Relaxed crystal structures

Se2Br2 (P21/c), relaxed in r2SCAN+D4:
{"group": "P2_1/c", "cell": {"a": 7.401, "b": 14.257, "c": 4.965, "beta": 95.45}, "sites": [["Se", "4e", 0.1074, 0.138, 0.4213], ["Se", "4e", 0.2937, 0.0451, 0.6796], ["Br", "4e", 0.165, 0.6449, 0.85], ["Br", "4e", 0.4541, 0.1479, 0.0083]]}

SeOBr2 (P212121), relaxed in r2SCAN+D4:
{"group": "P2_12_12_1", "cell": {"a": 9.231, "b": 11.733, "c": 4.005}, "sites": [["Se", "4a", 0.2988, 0.3009, 0.5349], ["O", "4a", 0.4348, 0.3408, 0.7566], ["Br", "4a", 0.2355, 0.1201, 0.771], ["Br", "4a", 0.0968, 0.4054, 0.7622]]}

Se2Br2 (R-3), relaxed in r2SCAN+D4:
{"group": "R-3", "cell": {"a": 19.228, "c": 4.26}, "sites": [["Se", "18f", 0.1186, 0.0989, 0.1245], ["Br", "18f", 0.2701, 0.1543, 0.7751]]}

Se3Br2 (C2/m), relaxed in r2SCAN+D4:
{"group": "C2/m", "cell": {"a": 10.65, "b": 20.149, "c": 4.668, "beta": 135.61}, "sites": [["Se", "8j", 0.1365, 0.0893, 0.3519], ["Se", "4i", 0.2853, 0, 0.3737], ["Br", "8j", 0.2275, 0.2013, 0.1089]]}

Se2Br (Cm), relaxed in r2SCAN+D4:
{"group": "Cm", "cell": {"a": 8.651, "b": 24.878, "c": 4.341, "beta": 118.92}, "sites": [["Se", "2a", 0.322, 0, 0.027], ["Se", "2a", 0.7464, 0, 0.7691], ["Se", "4b", 0.0648, 0.1184, 1.0334], ["Se", "4b", 0.3385, 0.0743, 0.3809], ["Se", "4b", 0.8574, 0.0749, 0.1427], ["Br", "4b", 1.0372, 0.2284, 0.2325], ["Br", "4b", 0.4816, 0.1784, 0.2662]]}

Se2Br (Cm), relaxed in r2SCAN+rVV10:
{"group": "Cm", "cell": {"a": 8.527, "b": 24.981, "c": 4.227, "beta": 119.94}, "sites": [["Se", "2a", 0.322, 0, 0.027], ["Se", "2a", 0.7536, 0, 0.7937], ["Se", "4b", 0.0735, 0.1202, 0.0734], ["Se", "4b", 0.353, 0.0739, 0.4074], ["Se", "4b", 0.8718, 0.0736, 0.1936], ["Br", "4b", 0.0537, 0.2297, 0.2838], ["Br", "4b", 0.4978, 0.177, 0.3055]]}

(Se5S3)(Br2)2 (Cm), relaxed in r2SCAN+D4:
{"group": "Cm", "cell": {"a": 8.305, "b": 24.856, "c": 4.31, "beta": 118.96}, "sites": [["Se", "2a", 0.326, 0, 0.027], ["S", "2a", 0.7525, 0, 0.8145], ["Se", "4b", 0.0396, 0.1129, 0.0268], ["Se", "4b", 0.3343, 0.0742, 0.3761], ["S", "4b", 0.8469, 0.0666, 0.1378], ["Br", "4b", 0.013, 0.2265, 0.2243], ["Br", "4b", 0.4678, 0.1797, 0.2571]]}

Se2Br (Cm), relaxed in r2SCAN+D4:
{"group": "Cm", "cell": {"a": 8.181, "b": 22.443, "c": 4.58, "beta": 103.64}, "sites": [["Se", "2a", 0.338, 0, 0.03], ["Se", "2a", 0.7077, 0, 0.7413], ["Se", "4b", 0.0178, 0.122, 0.9133], ["Se", "4b", 0.2582, 0.0856, 0.2515], ["Se", "4b", 0.7778, 0.0833, 0.0523], ["Br", "4b", 0.0692, 0.2254, 0.2848], ["Br", "4b", 0.6344, 0.1858, 0.5889]]}

(Se5S3)(Br2)2 (Cm), relaxed in r2SCAN+D4:
{"group": "Cm", "cell": {"a": 7.978, "b": 22.444, "c": 4.532, "beta": 104.96}, "sites": [["S", "2a", 0.317, 0, 0.039], ["Se", "2a", 0.6849, 0, 0.7223], ["Se", "4b", 0.023, 0.1164, 0.9056], ["S", "4b", 0.2476, 0.0752, 0.2352], ["Se", "4b", 0.7697, 0.0831, 0.0351], ["Br", "4b", 0.08, 0.2216, 0.2773], ["Br", "4b", 0.6374, 0.188, 0.5711]]}

(Se3S5)(Br2)2 (Cm), relaxed in r2SCAN+D4:
{"group": "Cm", "cell": {"a": 8.031, "b": 22.08, "c": 4.513, "beta": 105.63}, "sites": [["S", "2a", 0.317, 0, 0.039], ["Se", "2a", 0.6926, 0, 0.7257], ["S", "4b", 0.0321, 0.1125, 0.915], ["S", "4b", 0.2419, 0.0767, 0.2281], ["Se", "4b", 0.7922, 0.0842, 0.0376], ["Br", "4b", 0.0823, 0.2254, 0.2913], ["Br", "4b", 0.6474, 0.1849, 0.5904]]}

NSe2Br3 (P21/m), relaxed in r2SCAN+D4:
{"group": "P2_1/m", "cell": {"a": 6.909, "b": 14.38, "c": 4.142, "beta": 124.62}, "sites": [["N", "2e", 0.0939, 0.25, -0.0661], ["Se", "4f", -0.0431, 0.3542, -0.0904], ["Br", "4f", 0.2743, 0.4493, -0.0114], ["Br", "2e", 0.6149, 0.25, -0.1411]]}
